Relaxed surfaces of Nb2S (C2/m)

Miller indices refer to the conventional cell with roughly a = 13.8 Å, b = 3.4 Å, c = 9.2 Å, beta = 92.8°. A slab's termination, or an adsorbate's site, needn't be the most stable one. Unless it was free, the lattice is the bulk crystal's, which may come from another functional.

A (001) slab with O added as an adsorbate (Nb16OS8), relaxed in RPBE with the first 12 atoms held:
25
Lattice="6.7745 0 0 -1.6936 6.9492 0 0 0 21.7832" pbc="T T F"
S 1.694 5.203 6.299
S 5.081 5.203 6.299
Nb 0 3.33 6.414
Nb 3.387 3.33 6.414
S 1.694 1.389 6.743
S 5.081 1.389 6.743
Nb 0 6.016 8.2
Nb 3.387 6.016 8.2
Nb 1.694 3.641 8.507
Nb 5.081 3.641 8.507
Nb 0 1.412 8.635
Nb 3.387 1.412 8.635
Nb 1.696 5.969 10.645
Nb 5.069 5.96 10.655
Nb 0.004 3.716 10.783
Nb 3.376 3.721 10.79
Nb 1.689 1.309 11.079
Nb 5.065 1.324 11.077
S -0.014 5.909 12.522
S 3.398 5.871 12.533
S 3.407 2.168 12.941
Nb 1.631 3.987 12.911
S -0.031 2.114 12.956
Nb 5.151 4.056 13.399
O 5.121 4.345 15.104

A (001) slab with O added as an adsorbate (Nb16OS8), relaxed in RPBE with the first 12 atoms held:
25
Lattice="6.7745 0 0 -1.6936 6.9492 0 0 0 21.7832" pbc="T T F"
S 1.694 5.203 6.299
S 5.081 5.203 6.299
Nb 0 3.33 6.414
Nb 3.387 3.33 6.414
S 1.694 1.389 6.743
S 5.081 1.389 6.743
Nb 0 6.016 8.2
Nb 3.387 6.016 8.2
Nb 1.694 3.641 8.507
Nb 5.081 3.641 8.507
Nb 0 1.412 8.635
Nb 3.387 1.412 8.635
Nb 5.135 5.94 10.666
Nb 1.641 5.954 10.658
Nb 0.016 3.69 10.802
Nb 3.382 3.714 10.846
Nb 1.656 1.305 11.021
Nb 5.126 1.3 11.02
S 3.392 6.075 12.42
S -0.011 5.703 12.649
S 3.367 1.911 12.797
S -0.001 2.266 13.054
Nb 1.905 3.979 13.191
Nb 4.883 3.973 13.187
O 3.396 4.125 14.472
